Relaxed point defects in GaVO4 (Cmcm)

Each is one defect in a periodic cell, named by the atoms that it adds and removes. Nearby atoms may have rearranged, and its site needn't be the most stable one. Unless it was free, the lattice is the bulk crystal's, which may come from another functional.

One V vacancy (Ga16O64V15, net moment 1 μB), relaxed in r2SCAN+U:
95
Lattice="-11.1539 0 0 5.5769 -8.1963 6.0174 0 16.3927 0" pbc="T T T"
Ga -0.009 8.204 0.01
Ga -2.791 12.279 0.011
Ga -2.729 4.144 0.072
O -5.596 1.921 0.16
O -8.394 6.036 0.182
O -2.863 6.155 0.159
O -5.595 10.163 0.178
O 0.007 10.158 0.179
O -8.373 14.242 0.176
O -2.766 14.246 0.185
V -8.365 -1.166 1.497
V -2.785 -1.158 1.503
O -6.886 -0.189 1.505
O -4.268 -0.188 1.503
O -1.267 -0.135 1.482
O 1.268 -0.15 1.476
O 0.731 2.611 1.48
V -5.624 2.907 1.5
O -7.118 3.921 1.507
O 1.423 3.942 1.535
O -4.247 3.95 1.497
O -1.609 4.055 1.487
V -8.386 7.023 1.51
V -2.815 7.096 1.506
O -6.91 8.028 1.505
O 1.304 8.034 1.51
O -4.324 8.084 1.508
O -1.301 8.073 1.508
V -5.587 11.141 1.511
V 0.005 11.135 1.509
O -9.657 12.118 1.505
O -7.063 12.136 1.507
O -4.094 12.129 1.516
O -1.5 12.112 1.513
O 0.187 2.319 2.571
O -8.379 -2.142 2.822
O -2.774 -2.138 2.828
O -5.585 1.919 2.839
O -8.385 6.034 2.836
O -2.858 6.144 2.845
O -5.601 10.159 2.843
O 0.004 10.157 2.839
Ga -2.7 4.134 2.923
Ga -2.795 -4.106 3.019
Ga 2.79 -4.108 3.028
Ga 0.001 -0.132 2.986
Ga -5.573 -0.002 3.022
Ga 2.791 4.09 3.035
Ga -5.6 8.214 3.011
Ga -0.017 8.204 3.007
O 0.008 -2.034 3.151
O -5.574 -1.948 3.207
O -2.797 2.136 3.167
O 2.792 2.14 3.179
O -5.602 6.267 3.232
O -0.011 6.267 3.187
O -2.814 10.329 3.209
O 2.798 10.344 3.208
O -1.262 0.213 4.434
O 1.266 0.203 4.446
O -4.089 -3.935 4.519
O -1.481 -3.95 4.521
O 1.501 -3.923 4.55
O 4.091 -3.914 4.501
V 0.011 -2.963 4.53
V -5.582 -2.931 4.54
O -6.894 0.166 4.516
O -4.271 0.165 4.518
V -2.793 1.173 4.485
V 2.785 1.158 4.503
O -4.059 4.245 4.456
O 4.106 4.216 4.505
O -1.476 4.28 4.524
O 1.506 4.27 4.535
V -5.554 5.182 4.475
V 0.006 5.262 4.494
O -1.332 8.367 4.521
O 1.3 8.362 4.513
V -2.812 9.354 4.54
V 2.785 9.362 4.542
O -6.845 8.377 4.588
O -4.328 8.383 4.585
O -5.593 -1.929 5.849
O -0.03 -1.915 5.805
O 2.772 2.132 5.837
O -2.777 2.151 5.822
O 0.001 6.247 5.825
O 2.779 -6.06 5.853
O -2.828 -6.048 5.859
O -5.559 6.06 5.894
Ga -2.794 -4.101 6.013
Ga -0.016 0.025 6.009
Ga -2.778 4.085 5.998
Ga 5.566 7.924 6.006
Ga -0.001 8.195 6.008
